Relaxed structures: Pm-3m LuPd(100) on Fm-3m TaN(100)

4 cells of LuPd(100) on 5 of TaN(100), with [001] along [01-3]; the film is strained by +2.2% and +2.2% in the plane and −2.0% along its normal. The learned potential PET-MAD placed the film on the substrate, for up to three pairs of terminations. DFT then relaxed up to 6 Å on each side of the interface, with the rest of the substrate held and the rest of the film rigid, and the same atoms of each slab alone.

The interface (16 Lu, 30 N, 16 Pd and 30 Ta atoms), relaxed in r2SCAN+rVV10:
92
Lattice="3.1032 6.2063 0 -6.2063 3.1032 0 0 0 38.4" pbc="T T F"
N -3.381 3.003 6.557
N -0.277 3.003 6.557
N -3.381 6.106 6.557
N -0.277 6.106 6.557
N 2.826 6.106 6.557
Ta -1.831 1.448 6.918
Ta -4.934 4.551 6.918
Ta -1.831 4.551 6.918
Ta 1.272 4.551 6.918
Ta -1.831 7.654 6.918
Ta -3.341 3.025 8.844
Ta -0.238 3.025 8.844
Ta -3.341 6.128 8.844
Ta -0.238 6.128 8.844
Ta 2.865 6.128 8.844
N -1.789 1.476 9.095
N -4.892 4.58 9.095
N -1.789 4.58 9.095
N 1.314 4.58 9.095
N -1.789 7.683 9.095
N -3.404 3.011 11.098
N -0.301 3.011 11.098
N -3.404 6.114 11.098
N -0.301 6.114 11.098
N 2.802 6.114 11.098
Ta -1.844 1.462 11.31
Ta -4.947 4.565 11.31
Ta -1.844 4.565 11.31
Ta 1.259 4.565 11.31
Ta -1.844 7.668 11.31
Ta 0.031 0.099 13.297
Ta -3.074 3.205 13.293
Ta 0.029 3.192 13.304
Ta -3.081 6.303 13.3
Ta 0.034 6.288 13.293
N -1.548 1.64 13.621
N -1.542 4.742 13.624
N -1.536 7.843 13.584
N -4.649 4.739 13.661
N 1.557 4.737 13.654
N -0.052 0.038 15.513
N -3.144 3.113 15.541
N -0.102 6.249 15.537
N -3.162 6.262 15.549
N -0.075 3.142 15.599
Ta -1.623 1.543 15.848
Ta -1.636 7.802 15.79
Ta -4.729 4.681 15.866
Ta -1.643 4.678 15.851
Ta 1.472 4.701 15.864
Ta -3.224 3.254 17.832
Ta -3.218 6.212 17.825
Ta 0.053 6.187 17.825
Ta -0.02 3.119 17.897
Ta 3.016 6.243 17.86
N -1.582 7.781 17.988
N -1.667 1.653 18.095
N -1.572 4.736 18.093
N 1.542 4.667 18.223
N -4.75 4.675 18.25
Lu -2.204 1.711 20.305
Lu -1.514 5.096 20.315
Lu -4.882 4.215 20.487
Lu 1.987 4.65 20.485
Pd -0.065 3.181 21.782
Pd -1.612 8.192 22.264
Pd -3.184 5.507 22.402
Pd 1.905 6.711 22.48
Lu -2.261 2.951 23.66
Lu -0.637 5.994 23.71
Lu -5.311 4.498 23.908
Lu -3.804 7.58 23.952
Pd 0.088 3.705 25.48
Pd -3.015 5.257 25.48
Pd 1.64 6.808 25.48
Pd -1.463 8.36 25.48
Lu -2.239 2.929 27.144
Lu -5.342 4.481 27.144
Lu -0.688 6.032 27.144
Lu -3.791 7.584 27.144
Pd 0.086 3.705 28.785
Pd -3.017 5.256 28.785
Pd 1.637 6.808 28.785
Pd -1.466 8.359 28.785
Lu -2.243 2.924 30.513
Lu -5.346 4.476 30.513
Lu -0.692 6.027 30.513
Lu -3.795 7.579 30.513
Pd 0.081 3.701 31.861
Pd -3.022 5.252 31.861
Pd 1.632 6.804 31.861
Pd -1.471 8.355 31.861

The strained slab of Pm-3m LuPd(100) alone (16 Lu and 16 Pd atoms), relaxed in r2SCAN+rVV10:
32
Lattice="3.1032 6.2063 0 -6.2063 3.1032 0 0 0 25.6" pbc="T T F"
Lu -2.452 2.564 7.18
Lu -5.551 4.111 7.178
Lu -0.897 5.664 7.177
Lu -4.005 7.219 7.175
Pd -0.124 3.329 8.613
Pd -3.226 4.901 8.613
Pd 1.429 6.447 8.614
Pd -1.681 7.982 8.615
Lu -2.458 2.565 10.443
Lu -5.561 4.115 10.442
Lu -0.903 5.666 10.442
Lu -4.007 7.217 10.441
Pd -0.128 3.338 12.064
Pd -3.232 4.889 12.064
Pd 1.423 6.441 12.064
Pd -1.68 7.993 12.064
Lu -2.456 2.562 13.728
Lu -5.559 4.114 13.728
Lu -0.904 5.665 13.728
Lu -4.007 7.217 13.728
Pd -0.131 3.337 15.369
Pd -3.234 4.889 15.369
Pd 1.421 6.441 15.369
Pd -1.682 7.992 15.369
Lu -2.46 2.557 17.097
Lu -5.563 4.108 17.097
Lu -0.908 5.66 17.097
Lu -4.011 7.212 17.097
Pd -0.136 3.333 18.445
Pd -3.239 4.885 18.445
Pd 1.415 6.436 18.445
Pd -1.688 7.988 18.445

The interface (16 Lu, 30 N, 16 Pd and 30 Ta atoms), relaxed in r2SCAN+rVV10:
92
Lattice="3.1032 6.2063 0 -6.2063 3.1032 0 0 0 38.4" pbc="T T F"
N -3.381 3.003 6.796
N -0.277 3.003 6.796
N -3.381 6.106 6.796
N -0.277 6.106 6.796
N 2.826 6.106 6.796
Ta -1.831 1.448 7.157
Ta -4.934 4.551 7.157
Ta -1.831 4.551 7.157
Ta 1.272 4.551 7.157
Ta -1.831 7.654 7.157
Ta -3.341 3.025 9.082
Ta -0.238 3.025 9.082
Ta -3.341 6.128 9.082
Ta -0.238 6.128 9.082
Ta 2.865 6.128 9.082
N -1.789 1.476 9.334
N -4.892 4.58 9.334
N -1.789 4.58 9.334
N 1.314 4.58 9.334
N -1.789 7.683 9.334
N -3.404 3.011 11.337
N -0.301 3.011 11.337
N -3.404 6.114 11.337
N -0.301 6.114 11.337
N 2.802 6.114 11.337
Ta -1.844 1.462 11.548
Ta -4.947 4.565 11.548
Ta -1.844 4.565 11.548
Ta 1.259 4.565 11.548
Ta -1.844 7.668 11.548
Ta 0.015 0.116 13.524
Ta -3.085 3.227 13.534
Ta 0.003 3.225 13.528
Ta -3.083 6.315 13.538
Ta 0.011 6.324 13.532
N 1.551 4.754 13.849
N -1.561 1.653 13.856
N -4.672 4.763 13.871
N -1.562 4.761 13.929
N -1.553 7.869 13.871
N -0.075 3.138 15.777
N -3.179 3.167 15.792
N 2.992 6.241 15.843
N -3.183 6.281 15.823
N -0.044 6.276 15.822
Ta 1.433 4.671 16.043
Ta -1.604 1.622 16.059
Ta -4.749 4.679 16.067
Ta -1.625 4.714 16.123
Ta -1.632 7.827 16.058
Ta -3.056 3.143 18.082
Ta -6.155 3.177 18.096
Ta -0.059 3.267 18.074
Ta -3.143 6.127 18.09
Ta -0.199 6.25 18.08
N 1.559 4.741 18.207
N -1.614 1.566 18.274
N -4.708 4.76 18.341
N -1.597 7.82 18.326
N -1.605 4.678 18.737
Pd -0.771 1.857 20.436
Pd 1.173 5.423 20.395
Pd -4.293 3.771 20.519
Pd -2.393 7.354 20.472
Lu -1.566 4.623 21.039
Lu 1.515 3.063 21.796
Lu -0.009 7.705 21.817
Lu 3.048 6.156 22.23
Pd -0.88 2.488 23.439
Pd 0.537 5.28 23.437
Pd -3.749 3.907 23.474
Pd -2.264 6.757 23.451
Lu 1.521 3.053 25.195
Lu -1.582 4.604 25.195
Lu 3.073 6.156 25.195
Lu -0.03 7.707 25.195
Pd -0.806 2.277 26.859
Pd -3.909 3.828 26.859
Pd 0.746 5.38 26.859
Pd -2.357 6.932 26.859
Lu 1.523 3.056 28.494
Lu -1.58 4.607 28.494
Lu 3.075 6.159 28.494
Lu -0.028 7.71 28.494
Pd -0.805 2.274 30.267
Pd -3.909 3.826 30.267
Pd 0.746 5.377 30.267
Pd -2.357 6.929 30.267
Lu 1.524 3.053 31.755
Lu -1.579 4.605 31.755
Lu 3.076 6.156 31.755
Lu -0.027 7.708 31.755

The strained slab of Pm-3m LuPd(100) alone (16 Lu and 16 Pd atoms), relaxed in r2SCAN+rVV10:
32
Lattice="3.1032 6.2063 0 -6.2063 3.1032 0 0 0 25.6" pbc="T T F"
Pd -0.905 2.146 7.145
Pd -4.138 3.763 7.145
Pd 0.715 5.386 7.146
Pd -2.517 7.002 7.146
Lu -1.711 4.574 8.343
Lu 1.392 3.023 8.458
Lu -0.159 7.678 8.464
Lu 2.944 6.126 8.574
Pd -0.959 2.334 10.214
Pd -3.951 3.83 10.214
Pd 0.53 5.319 10.213
Pd -2.459 6.813 10.214
Lu 1.395 3.023 11.883
Lu -1.708 4.574 11.883
Lu 2.946 6.126 11.883
Lu -0.157 7.678 11.883
Pd -0.933 2.247 13.547
Pd -4.036 3.799 13.547
Pd 0.619 5.35 13.547
Pd -2.484 6.902 13.547
Lu 1.396 3.026 15.182
Lu -1.707 4.577 15.182
Lu 2.948 6.129 15.182
Lu -0.155 7.681 15.182
Pd -0.932 2.245 16.955
Pd -4.035 3.796 16.955
Pd 0.619 5.348 16.955
Pd -2.484 6.899 16.955
Lu 1.398 3.023 18.442
Lu -1.706 4.575 18.442
Lu 2.949 6.127 18.442
Lu -0.154 7.678 18.442
